Relaxed crystal structures

Ti6Si2B (P-62m), relaxed in PBEsol:
{"group": "P-62m", "cell": {"a": 6.727, "c": 3.279}, "sites": [["Ti", "3f", 0.2389, 0, 0], ["Ti", "3g", 0.601, 0, 0.5], ["Si", "2c", "1/3", "2/3", 0], ["B", "1b", 0, 0, 0.5]]}

Ti6AlSn (P-6m2), relaxed in r2SCAN:
{"group": "P-6m2", "cell": {"a": 5.824, "c": 4.697}, "sites": [["Ti", "3j", 0.5002, 0.4998, 0], ["Ti", "3k", 0.836, 0.164, 0.5], ["Al", "1a", 0, 0, 0], ["Sn", "1d", "1/3", "2/3", 0.5]]}
